Relaxed structures from a DFT study of interstitial H in amorphous In-Ga-Zn oxide (In:Ga:Zn = 3:1:2)

They can include metastable forms and reference structures, such as a clean host or a free molecule. Learned potentials proposed many of the starting structures, and made any amorphous part.

A periodic cell (Ga12HIn36O96Zn24, charge +1), relaxed in HSE06:
169
Lattice="13.0138 0 0 0 13.0138 0 0 0 13.0138" pbc="T T T"
O 12.151 2.804 0.036
O 2.143 0.741 0.086
O 10.713 0.081 0.323
In 8.591 4.332 0.293
O 3.358 3.158 0.358
In 5.337 4.234 0.436
O 4.685 9.651 0.499
O 7.554 12.968 0.469
O 1.96 8.136 0.612
O 4.646 12.901 0.571
Zn 10.112 8.983 0.667
In 1.373 10.069 0.973
Zn 11.768 11.613 1.107
O 6.974 3.092 1.247
Ga 9.205 12.656 1.217
In 1.078 6.402 1.31
O 9.646 10.804 1.339
O 12.419 5.088 1.402
Zn 10.771 6.116 1.505
O 7.424 8.369 1.722
Zn 2.873 12.963 1.693
Ga 12.34 3.276 1.814
O 4.684 7.187 1.793
Zn 6.141 12.731 1.87
H 0.023 0.579 2.194
O 9.066 5.275 2.163
O 12.581 10.191 2.243
In 2.694 3.263 2.294
O 10.335 7.836 2.304
In 5.471 9.056 2.251
O 2.579 11.156 2.294
Zn 8.252 10.123 2.419
O 0.78 2.448 2.522
O 2.338 5.267 2.51
O 4.828 4.315 2.592
O 12.465 12.919 2.598
O 10.837 2.812 2.742
O 6.478 10.966 2.69
O 9.223 0.214 2.976
O 3.205 1.327 3.042
Ga 4.732 6.091 3.247
O 0.387 7.08 3.163
In 8.361 7.23 3.223
In 6.279 3.021 3.294
O 6.164 0.873 3.446
In 12.065 8.563 3.463
In 11.01 0.992 3.737
In 9.673 4.145 3.873
O 6.38 6.561 4.044
Zn 1.307 1.338 4.095
O 4.604 9.357 4.116
Zn 12.893 11.406 4.068
O 8.242 9.273 4.189
O 8.014 3 4.316
In 2.854 10.677 4.316
In 1.621 6 4.421
O 0.814 9.669 4.518
In 8.029 0.817 4.636
In 4.398 0.818 4.746
O 3.656 6.515 4.694
O 8.953 5.975 4.779
In 6.375 10.589 4.789
O 1.534 12.306 4.814
O 11.406 4.715 5.009
O 11.157 11.73 5.03
O 12.585 1.488 5.099
O 4.971 2.795 5.18
O 1.447 4.096 5.171
O 10.966 8.389 5.219
O 4.576 11.821 5.31
In 9.719 10.192 5.413
O 8.019 11.712 5.475
O 9.842 1.477 5.602
O 2.555 1.541 5.705
Zn 7.175 5.896 5.67
Zn 3.151 3.435 5.827
In 4.412 8.09 5.853
In 12.651 3.388 6.038
In 10.521 6.355 6.04
O 1.138 7.199 6.17
Ga 1.06 9.049 6.197
O 2.892 9.633 6.3
O 6.893 0.971 6.397
Ga 1.674 0.129 6.507
O 6.094 9.393 6.518
In 11.226 0.228 6.632
O 6.588 4.582 6.954
In 5.994 2.637 7.112
Zn 9.663 2.675 7.28
O 7.861 6.883 7.257
O 9.24 9.478 7.324
O 9.871 4.651 7.372
O 0.087 12.747 7.356
O 3.605 4.252 7.469
Ga 7.546 8.648 7.486
O 12.898 9.493 7.52
In 4.248 11.099 7.454
In 7.666 12.382 7.465
O 11.616 2.161 7.685
Ga 0.404 6.509 7.683
O 4.561 7.255 7.724
O 2.939 12.656 7.717
O 0.112 4.66 7.759
O 11.605 6.892 7.754
Zn 5.033 5.438 7.903
O 9.652 12.518 7.86
Zn 11.026 8.789 8.043
O 5.942 11.893 8.428
O 1.394 2.174 8.535
In 8.006 5.088 8.534
O 8.195 2.835 8.634
In 0.227 11.178 8.629
O 4.95 1.919 8.736
In 2.006 4.197 8.73
Zn 3.014 1.177 9.009
In 11.181 4.958 9.011
O 1.693 6.476 9.025
Zn 3.241 7.707 8.991
O 3.775 9.82 9.062
Ga 12.706 1.99 9.247
O 7.145 9.02 9.257
O 6.035 4.936 9.605
Zn 10.099 12.273 9.747
Zn 5.442 0.239 9.822
O 9.388 5.663 9.942
O 10.583 8.654 9.945
O 11.651 11.172 9.867
O 1.705 11.472 9.926
O 10.106 1.131 10.211
Ga 8.497 1.998 10.249
Zn 4.973 3.285 10.153
O 11.992 3.421 10.235
In 5.407 9.371 10.313
O 3.064 3.704 10.387
In 8.746 9.408 10.439
O 0.814 8.916 10.511
O 12.139 6.12 10.552
Ga 2.413 9.882 10.595
O 7.144 0.784 10.652
O 12.874 0.803 10.678
O 3.653 0.564 10.783
Zn 0.862 7.022 10.84
O 3.398 8.261 10.903
O 8.917 11.314 10.956
Zn 5.874 6.022 11.128
In 10.346 6.984 11.297
In 12.099 9.763 11.277
O 5.655 11.202 11.319
In 1.352 12.631 11.595
O 5.91 7.875 11.671
Zn 7.374 12.117 11.653
In 11.229 1.431 11.877
O 5.379 2.554 11.988
O 8.711 2.713 11.986
Zn 2.703 4.532 12.028
In 12.272 4.604 12.051
O 8.868 8.268 12.196
O 2.685 10.85 12.237
O 1.146 5.635 12.293
O 4.263 5.675 12.339
Ga 3.78 1.489 12.411
O 11.589 8.317 12.631
Zn 7.072 1.761 12.676
O 10.341 5.394 12.7
O 0.048 11.164 12.675
Ga 4.432 11.265 12.705
O 6.992 5.537 12.774
In 3.937 7.717 12.874
Zn 7.28 7.501 13.009

A periodic cell (Ga12HIn36O96Zn24, charge +1), relaxed in r2SCAN:
169
Lattice="13.0138 0 0 0 13.0138 0 0 0 13.0138" pbc="T T T"
O 12.228 2.806 0.004
H 2.318 2.525 0.343
In 8.615 4.361 0.297
O 10.767 0.11 0.38
In 5.34 4.331 0.535
O 4.7 12.826 0.527
O 7.571 12.998 0.472
O 2.791 3.365 0.562
O 1.977 8.144 0.633
O 4.625 9.576 0.562
Zn 10.183 9.033 0.671
In 1.391 10.079 0.965
Zn 12.013 11.852 1.228
Ga 9.233 12.611 1.207
O 6.958 3.127 1.277
In 1.078 6.42 1.337
O 9.572 10.773 1.302
O 12.436 5.088 1.375
Zn 10.803 6.133 1.506
Zn 2.877 0 1.665
O 4.748 7.081 1.744
O 7.429 8.34 1.7
Ga 12.338 3.266 1.792
Zn 6.187 12.709 1.887
O 12.562 10.133 2.127
O 9.096 5.268 2.16
O 10.32 7.84 2.289
In 5.487 8.963 2.279
O 2.601 11.212 2.262
Zn 8.239 10.084 2.414
O 4.758 4.254 2.63
O 2.486 5.499 2.597
O 0.742 2.592 2.659
O 10.796 2.787 2.663
In 2.621 3.42 2.693
O 6.456 10.93 2.664
O 12.626 12.879 2.792
O 9.226 0.178 2.965
O 3.181 1.34 3.014
O 0.309 7.056 3.185
In 8.349 7.176 3.195
In 6.261 3.002 3.343
Ga 4.616 6.074 3.263
In 12.032 8.591 3.446
O 6.15 0.846 3.451
In 11.064 0.953 3.65
Zn 1.111 1.009 3.793
In 9.687 4.097 3.877
O 6.344 6.499 3.995
O 4.585 9.314 4.122
Zn 12.862 11.396 4.098
O 8.198 9.223 4.188
In 2.869 10.677 4.293
O 8.001 2.991 4.362
In 1.616 6.114 4.484
O 0.798 9.666 4.485
In 8.05 0.792 4.63
In 4.341 0.813 4.75
O 8.933 5.925 4.766
O 3.678 6.519 4.803
In 6.367 10.579 4.771
O 1.57 12.269 4.86
O 1.562 4.121 5.031
O 11.437 4.702 4.984
O 12.608 1.443 5.12
O 11.158 11.655 5.104
O 4.997 2.786 5.214
O 10.948 8.366 5.231
O 4.592 11.802 5.294
In 9.702 10.158 5.404
O 8.04 11.68 5.442
O 9.865 1.491 5.557
Zn 7.139 5.891 5.633
O 2.535 1.588 5.659
Zn 3.179 3.418 5.89
In 12.752 3.369 5.935
In 4.416 8.104 5.925
In 10.504 6.334 6.025
O 1.14 7.256 6.218
Ga 1.037 9.106 6.197
O 2.876 9.649 6.311
O 6.912 0.906 6.41
Ga 1.675 0.204 6.492
O 6.084 9.412 6.544
In 11.27 0.245 6.587
O 6.565 4.613 6.956
In 6.112 2.619 7.128
Zn 9.68 2.655 7.24
O 7.906 6.888 7.194
O 9.852 4.631 7.352
O 9.207 9.53 7.36
In 4.251 11.107 7.437
In 7.728 12.3 7.448
O 0.119 12.791 7.397
O 3.545 4.323 7.495
Ga 7.544 8.637 7.484
O 12.844 9.514 7.505
O 11.618 2.179 7.677
O 0.128 4.671 7.674
Ga 0.377 6.534 7.702
O 3.006 12.721 7.659
O 11.574 6.894 7.76
O 4.623 7.277 7.821
Zn 5.017 5.427 7.924
O 9.698 12.563 7.851
Zn 10.998 8.794 8.023
O 5.997 11.827 8.436
O 1.417 2.165 8.497
In 8.007 5.103 8.508
O 8.157 2.808 8.587
In 0.202 11.183 8.636
O 4.975 1.966 8.745
In 1.955 4.207 8.767
Zn 3.05 1.192 8.959
In 11.184 4.932 8.983
Zn 3.224 7.664 9.015
O 1.658 6.485 9.054
O 3.773 9.825 9.055
Ga 12.72 1.976 9.205
O 7.167 8.921 9.272
O 6.028 4.888 9.628
Zn 5.519 0.239 9.682
Zn 10.117 12.342 9.726
O 9.383 5.646 9.939
O 10.607 8.711 9.936
O 11.664 11.267 9.935
O 1.742 11.514 9.871
O 10.081 1.189 10.226
Ga 8.454 2.032 10.248
Zn 4.92 3.301 10.19
O 12.066 3.441 10.208
In 5.413 9.318 10.271
O 3.014 3.646 10.425
In 8.758 9.474 10.425
O 12.135 6.142 10.509
O 0.793 8.994 10.486
Ga 2.428 9.913 10.557
O 3.765 0.411 10.65
O 12.888 0.824 10.666
O 7.06 0.875 10.733
Zn 0.82 7.11 10.852
O 3.358 8.252 10.903
O 8.871 11.409 10.876
Zn 5.897 6.004 11.12
In 10.346 7.012 11.267
In 12.088 9.833 11.327
O 5.727 11.093 11.367
In 1.369 12.653 11.555
O 5.877 7.84 11.68
Zn 7.344 12.154 11.669
In 11.245 1.437 11.881
O 8.654 2.756 11.98
Zn 2.628 4.57 12.008
In 12.297 4.638 12.038
O 5.207 2.585 12.163
O 8.885 8.312 12.18
O 2.71 10.877 12.211
Ga 4.007 1.174 12.288
O 4.25 5.609 12.321
O 1.133 5.75 12.277
O 11.625 8.312 12.623
Zn 7.059 1.804 12.738
O 10.359 5.423 12.689
Ga 4.475 11.15 12.717
O 0.101 11.269 12.682
O 6.995 5.557 12.778
In 3.919 7.671 12.864
O 2.29 0.859 12.996
Zn 7.303 7.53 12.973

A periodic cell (Ga12HIn36O96Zn24, charge +1), relaxed in HSE06:
169
Lattice="13.0138 0 0 0 13.0138 0 0 0 13.0138" pbc="T T T"
O 12.204 2.83 0.018
H 2.274 2.483 0.268
In 8.621 4.378 0.301
O 10.784 0.098 0.409
O 2.754 3.314 0.484
In 5.375 4.331 0.513
O 4.703 12.813 0.523
O 7.589 12.999 0.486
O 1.982 8.129 0.624
O 4.639 9.574 0.557
Zn 10.18 9.045 0.679
In 1.387 10.052 0.968
Ga 9.245 12.611 1.229
O 6.965 3.138 1.274
In 1.093 6.407 1.336
O 9.552 10.775 1.325
Zn 12.034 11.843 1.258
O 12.434 5.108 1.381
Zn 10.796 6.144 1.5
Zn 2.877 12.975 1.645
O 7.404 8.33 1.726
Ga 12.342 3.292 1.804
O 4.714 7.103 1.763
Zn 6.197 12.698 1.888
O 12.569 10.108 2.121
O 9.097 5.276 2.162
O 10.319 7.846 2.294
In 5.464 8.973 2.286
O 2.591 11.18 2.262
Zn 8.215 10.075 2.423
In 2.643 3.382 2.582
O 4.763 4.246 2.59
O 2.457 5.438 2.593
O 0.749 2.617 2.666
O 10.811 2.81 2.684
O 6.439 10.923 2.683
O 12.604 12.88 2.831
O 9.238 0.199 2.98
O 3.177 1.33 2.973
O 0.352 7.076 3.177
In 8.35 7.181 3.207
In 6.26 2.993 3.317
Ga 4.642 6.063 3.257
O 6.15 0.85 3.447
In 12.047 8.581 3.442
In 11.061 0.986 3.664
Zn 1.094 1.037 3.814
In 9.675 4.112 3.871
O 6.365 6.443 3.982
O 4.577 9.325 4.125
Zn 12.844 11.41 4.148
O 8.197 9.224 4.199
O 8.001 2.993 4.317
In 2.853 10.671 4.294
In 1.625 6.097 4.473
O 0.785 9.678 4.501
In 8.056 0.811 4.628
In 4.314 0.804 4.699
O 8.948 5.945 4.776
O 3.677 6.533 4.768
In 6.355 10.585 4.784
O 1.574 12.266 4.851
O 11.418 4.688 4.985
O 12.59 1.459 5.135
O 1.504 4.158 5.124
O 4.967 2.768 5.167
O 10.957 8.352 5.207
O 11.138 11.63 5.152
O 4.58 11.815 5.288
In 9.693 10.138 5.409
O 8.017 11.689 5.447
O 9.865 1.49 5.567
O 2.521 1.57 5.625
Zn 7.153 5.87 5.641
Zn 3.141 3.411 5.857
In 4.391 8.113 5.913
In 12.718 3.374 5.963
In 10.54 6.327 6.007
O 1.141 7.252 6.207
Ga 1.032 9.099 6.201
O 2.871 9.654 6.307
O 6.971 0.974 6.42
Ga 1.672 0.192 6.48
O 6.071 9.401 6.53
In 11.252 0.243 6.6
O 6.58 4.569 6.955
In 6.017 2.621 7.077
O 7.803 6.867 7.236
Zn 9.685 2.663 7.27
O 9.207 9.473 7.334
O 9.868 4.652 7.357
In 4.246 11.12 7.44
In 7.726 12.345 7.431
O 0.112 12.769 7.364
O 3.594 4.268 7.475
Ga 7.524 8.63 7.486
O 12.863 9.516 7.523
O 11.622 2.164 7.695
O 0.125 4.664 7.702
Ga 0.389 6.519 7.689
O 11.591 6.891 7.741
O 2.991 12.717 7.653
O 4.575 7.259 7.781
Zn 5.039 5.43 7.905
O 9.686 12.562 7.871
Zn 11.004 8.779 8.028
O 5.993 11.869 8.392
O 1.418 2.173 8.521
In 8.011 5.082 8.516
In 0.201 11.196 8.628
O 4.98 1.963 8.733
O 8.228 2.842 8.653
In 1.986 4.206 8.722
Zn 3.049 1.181 8.963
In 11.175 4.96 8.993
O 1.664 6.478 9.04
Zn 3.222 7.672 9.013
O 3.788 9.837 9.057
Ga 12.722 2.01 9.231
O 7.16 8.974 9.266
O 6.033 4.904 9.624
Zn 5.548 0.26 9.68
Zn 10.115 12.328 9.746
O 9.384 5.691 9.922
O 10.601 8.726 9.938
O 1.729 11.504 9.875
O 11.695 11.283 9.952
Zn 4.928 3.307 10.172
O 12.044 3.463 10.212
O 10.098 1.162 10.302
Ga 8.494 2.038 10.285
In 5.414 9.326 10.281
O 3.035 3.703 10.386
In 8.752 9.461 10.428
O 12.122 6.152 10.52
O 0.809 8.983 10.508
O 3.793 0.419 10.644
Ga 2.434 9.91 10.557
O 7.088 0.876 10.742
O 12.919 0.854 10.692
Zn 0.818 7.091 10.841
O 3.385 8.261 10.898
O 8.881 11.381 10.896
Zn 5.905 6.008 11.125
In 10.345 7.028 11.269
In 12.105 9.832 11.314
O 5.74 11.085 11.373
In 1.358 12.625 11.559
O 5.881 7.845 11.674
Zn 7.363 12.154 11.675
In 11.288 1.407 11.92
O 8.644 2.783 12.002
Zn 2.639 4.585 11.986
In 12.281 4.644 12.037
O 5.206 2.58 12.169
O 8.879 8.311 12.176
O 2.721 10.866 12.204
Ga 4.012 1.164 12.286
O 4.259 5.614 12.346
O 1.121 5.733 12.28
O 11.605 8.341 12.606
Zn 7.072 1.806 12.741
O 10.356 5.438 12.685
Ga 4.479 11.143 12.707
O 0.116 11.256 12.695
O 7.005 5.564 12.783
In 3.928 7.678 12.863
O 2.294 0.822 12.976
Zn 7.297 7.546 12.981

A periodic cell (Ga12HIn36O96Zn24, charge -1), relaxed in r2SCAN:
169
Lattice="13.0138 0 0 0 13.0138 0 0 0 13.0138" pbc="T T T"
O 12.254 2.793 0.043
O 2.124 0.735 0.119
O 3.322 3.19 0.326
In 8.587 4.327 0.306
In 5.325 4.248 0.426
O 10.797 0.145 0.463
O 1.935 8.083 0.498
O 4.64 9.659 0.53
O 7.577 12.953 0.507
O 4.636 12.898 0.572
Zn 10.649 9.223 0.923
In 1.236 9.967 0.865
O 6.96 3.088 1.246
In 1.064 6.395 1.294
O 9.544 10.78 1.273
Zn 12.108 11.912 1.252
Ga 9.248 12.615 1.256
O 12.389 5.123 1.37
Zn 10.745 6.157 1.48
O 7.387 8.32 1.714
Zn 2.8 12.872 1.718
Ga 12.319 3.306 1.815
O 4.641 7.179 1.789
Zn 6.117 12.687 1.896
O 12.324 9.968 1.954
O 9.057 5.282 2.156
O 2.273 11.089 2.223
In 2.665 3.317 2.286
In 5.465 9.036 2.265
O 10.339 7.825 2.36
Zn 8.238 10.055 2.371
O 2.393 5.352 2.521
O 4.805 4.31 2.578
O 0.731 2.733 2.73
O 10.784 2.804 2.677
O 6.492 10.933 2.692
O 3.089 1.379 2.923
O 12.648 12.856 2.866
O 9.248 0.179 3.016
O 0.387 7.114 3.147
Ga 4.664 6.079 3.243
In 8.342 7.208 3.213
In 6.257 3.002 3.292
H 4.05 12.182 3.332
O 6.211 0.86 3.442
In 12.038 8.564 3.554
In 11.076 0.978 3.671
Zn 1.149 1.139 3.859
In 9.678 4.128 3.878
O 6.332 6.548 4.039
O 4.587 9.387 4.116
O 8.23 9.264 4.185
In 2.922 10.787 4.232
O 7.99 3.028 4.325
Zn 12.863 11.488 4.279
In 1.593 6.042 4.429
O 0.653 9.703 4.474
In 4.299 0.687 4.569
In 8.046 0.839 4.663
O 3.638 6.519 4.725
O 8.905 5.937 4.761
In 6.382 10.6 4.814
O 11.403 4.759 4.997
O 1.562 12.239 4.975
O 12.594 1.478 5.139
O 4.922 2.712 5.09
O 11.123 11.692 5.191
O 1.451 4.218 5.333
O 10.903 8.375 5.309
In 9.666 10.196 5.462
O 8.018 11.734 5.524
O 2.518 1.545 5.57
O 9.868 1.551 5.564
Zn 7.134 5.842 5.642
O 4.785 11.846 5.6
Zn 3.127 3.389 5.715
In 4.396 8.122 5.851
In 12.633 3.397 6.015
In 10.411 6.354 6.096
O 1.102 7.252 6.164
Ga 1.043 9.108 6.152
O 2.851 9.671 6.233
Ga 1.66 0.263 6.548
O 7.043 1.11 6.503
O 6.141 9.284 6.479
In 11.204 0.285 6.642
O 6.577 4.549 6.948
In 5.799 2.626 7.059
O 7.979 6.832 7.201
Zn 9.585 2.643 7.27
O 3.723 4.091 7.417
O 9.855 4.617 7.356
O 9.211 9.499 7.402
O 0.074 12.869 7.424
Ga 7.558 8.581 7.468
O 12.882 9.524 7.496
In 4.204 11.187 7.511
In 7.613 12.414 7.512
O 11.58 2.211 7.708
Ga 0.371 6.528 7.668
O 4.543 7.219 7.714
O 0.085 4.673 7.769
O 11.577 6.895 7.778
O 2.923 12.776 7.769
Zn 5.033 5.42 7.886
O 9.614 12.609 7.876
Zn 11.037 8.805 8.01
O 1.398 2.192 8.478
In 8.005 5.045 8.54
In 2.037 4.212 8.628
In 0.221 11.222 8.589
O 5.952 11.847 8.558
O 8.25 2.855 8.729
O 4.974 1.874 8.805
In 11.177 4.92 9.006
O 1.697 6.466 8.994
Zn 3.245 7.684 8.984
O 3.766 9.805 9.025
Zn 3.025 1.253 9.071
Ga 12.711 1.982 9.221
O 7.112 8.883 9.241
O 6.025 4.943 9.605
Zn 10.074 12.279 9.724
O 11.642 11.218 9.832
Zn 5.445 0.21 9.912
O 9.393 5.653 9.939
O 10.626 8.673 9.92
O 1.725 11.457 9.875
Zn 5.013 3.28 10.178
O 10.127 1.101 10.277
Ga 8.524 1.984 10.31
O 11.988 3.391 10.254
O 3.087 3.699 10.31
In 5.413 9.39 10.293
In 8.742 9.383 10.376
O 12.14 6.117 10.54
O 0.792 8.914 10.499
Ga 2.4 9.862 10.557
O 7.154 0.777 10.722
O 12.924 0.807 10.654
O 3.615 0.553 10.832
Zn 0.852 7.025 10.844
O 3.388 8.245 10.87
O 8.88 11.307 10.889
Zn 5.886 6.056 11.111
In 12.058 9.794 11.242
In 10.343 6.996 11.302
O 5.652 11.214 11.34
In 1.425 12.64 11.556
O 5.886 7.897 11.696
Zn 7.396 12.092 11.715
In 11.296 1.408 11.909
O 5.375 2.537 12.006
O 8.737 2.681 12.047
Zn 2.699 4.518 11.956
In 12.274 4.601 12.045
O 8.847 8.232 12.088
O 2.679 10.827 12.192
O 1.16 5.618 12.263
O 4.256 5.669 12.286
Ga 3.771 1.476 12.48
O 11.649 8.285 12.601
O 0.022 11.242 12.621
Zn 7.072 1.732 12.72
O 10.336 5.381 12.694
Ga 4.407 11.26 12.715
O 6.985 5.54 12.755
In 3.942 7.713 12.854
Zn 7.334 7.515 12.977

A periodic cell (Ga12HIn36O96Zn24, charge -1), relaxed in HSE06:
169
Lattice="13.0138 0 0 0 13.0138 0 0 0 13.0138" pbc="T T T"
O 12.197 2.824 0.028
O 2.141 0.72 0.087
O 3.322 3.175 0.33
In 8.567 4.351 0.312
In 5.312 4.238 0.437
O 10.81 0.126 0.478
O 1.93 8.07 0.505
O 4.621 9.651 0.542
O 7.593 12.96 0.514
O 4.64 12.882 0.573
In 1.254 9.957 0.86
Zn 10.665 9.235 0.956
O 6.941 3.097 1.256
In 1.065 6.378 1.294
O 9.549 10.787 1.312
Zn 12.118 11.892 1.276
Ga 9.255 12.617 1.271
O 12.377 5.135 1.366
Zn 10.731 6.163 1.471
O 7.375 8.314 1.73
Zn 2.812 12.871 1.701
Ga 12.305 3.322 1.802
O 4.635 7.189 1.8
Zn 6.128 12.684 1.898
O 12.352 9.943 1.954
O 9.053 5.287 2.162
O 2.281 11.083 2.211
In 2.646 3.297 2.273
In 5.453 9.04 2.269
O 10.345 7.825 2.372
Zn 8.222 10.047 2.376
O 2.37 5.316 2.504
O 4.808 4.307 2.587
O 0.719 2.693 2.668
O 10.786 2.821 2.685
O 6.482 10.925 2.705
O 3.077 1.372 2.926
O 12.616 12.842 2.896
O 9.261 0.2 3.023
Ga 4.71 6.08 3.241
O 0.411 7.099 3.151
In 8.348 7.214 3.227
In 6.247 2.988 3.291
O 6.211 0.857 3.448
H 4.049 12.162 3.365
In 12.066 8.544 3.547
In 11.077 1.009 3.673
Zn 1.136 1.135 3.856
In 9.659 4.133 3.868
O 6.371 6.512 4.029
O 4.58 9.398 4.115
O 8.237 9.257 4.188
In 2.9 10.772 4.219
O 7.987 3.023 4.301
Zn 12.841 11.486 4.317
In 1.633 6.034 4.416
O 0.646 9.699 4.481
In 4.289 0.675 4.564
In 8.056 0.843 4.658
O 3.66 6.54 4.698
O 8.931 5.953 4.777
In 6.369 10.611 4.821
O 11.4 4.715 4.982
O 1.563 12.221 4.967
O 12.591 1.483 5.136
O 4.917 2.68 5.096
O 11.112 11.65 5.242
O 1.449 4.202 5.279
O 10.928 8.35 5.286
In 9.662 10.164 5.459
O 8.012 11.728 5.523
O 2.513 1.521 5.57
O 9.877 1.539 5.562
O 4.809 11.864 5.625
Zn 3.111 3.363 5.741
Zn 7.153 5.836 5.658
In 4.376 8.139 5.852
In 12.651 3.389 6.005
In 10.493 6.326 6.047
O 1.117 7.247 6.15
Ga 1.044 9.102 6.152
O 2.846 9.673 6.222
Ga 1.66 0.232 6.538
O 7.099 1.134 6.509
O 6.128 9.286 6.464
In 11.192 0.272 6.646
O 6.578 4.516 6.949
In 5.814 2.611 7.033
Zn 9.613 2.661 7.278
O 9.867 4.645 7.348
O 7.845 6.818 7.256
O 3.686 4.128 7.411
O 9.206 9.444 7.369
O 0.069 12.834 7.393
Ga 7.527 8.582 7.476
O 12.896 9.517 7.506
In 4.226 11.205 7.525
In 7.629 12.424 7.493
O 11.593 2.192 7.704
O 0.105 4.669 7.742
Ga 0.397 6.517 7.651
O 4.507 7.211 7.69
O 11.603 6.883 7.75
O 2.914 12.76 7.767
Zn 5.044 5.418 7.869
O 9.616 12.606 7.895
Zn 11.036 8.778 8.003
O 1.398 2.2 8.495
In 8.002 5.046 8.544
O 5.966 11.902 8.537
In 2.034 4.212 8.641
In 0.206 11.219 8.588
O 4.97 1.908 8.774
O 8.304 2.881 8.757
In 11.175 4.954 8.996
O 1.688 6.465 8.997
Zn 3.245 7.679 8.988
O 3.786 9.824 9.032
Zn 3.024 1.245 9.057
Ga 12.712 2.01 9.23
O 7.108 8.971 9.237
O 6.023 4.956 9.604
Zn 10.077 12.293 9.746
Zn 5.473 0.267 9.887
O 9.398 5.678 9.913
O 10.617 8.697 9.908
O 11.665 11.246 9.866
O 1.704 11.449 9.874
Zn 4.999 3.298 10.168
O 12.009 3.44 10.221
O 10.14 1.111 10.334
Ga 8.547 2.008 10.336
O 3.08 3.727 10.315
In 5.409 9.384 10.311
In 8.743 9.404 10.371
O 12.116 6.139 10.544
O 0.797 8.915 10.522
Ga 2.404 9.865 10.551
O 7.171 0.797 10.728
O 12.948 0.836 10.668
O 3.645 0.564 10.81
Zn 0.839 7.019 10.838
O 3.392 8.252 10.866
O 8.892 11.309 10.908
Zn 5.874 6.039 11.133
In 12.066 9.797 11.237
In 10.321 7.013 11.289
O 5.677 11.18 11.362
In 1.422 12.621 11.552
O 5.862 7.889 11.696
Zn 7.399 12.105 11.709
In 11.339 1.362 11.937
O 5.366 2.545 12.005
Zn 2.689 4.516 11.973
In 12.239 4.617 12.029
O 8.8 8.213 12.036
O 8.697 2.727 12.056
O 2.694 10.827 12.176
O 1.133 5.604 12.265
O 4.245 5.667 12.316
Ga 3.777 1.473 12.459
O 11.597 8.32 12.579
O 0.042 11.233 12.636
Zn 7.072 1.747 12.724
O 10.313 5.402 12.686
Ga 4.417 11.248 12.712
O 6.963 5.542 12.778
In 3.936 7.711 12.859
Zn 7.312 7.527 12.981
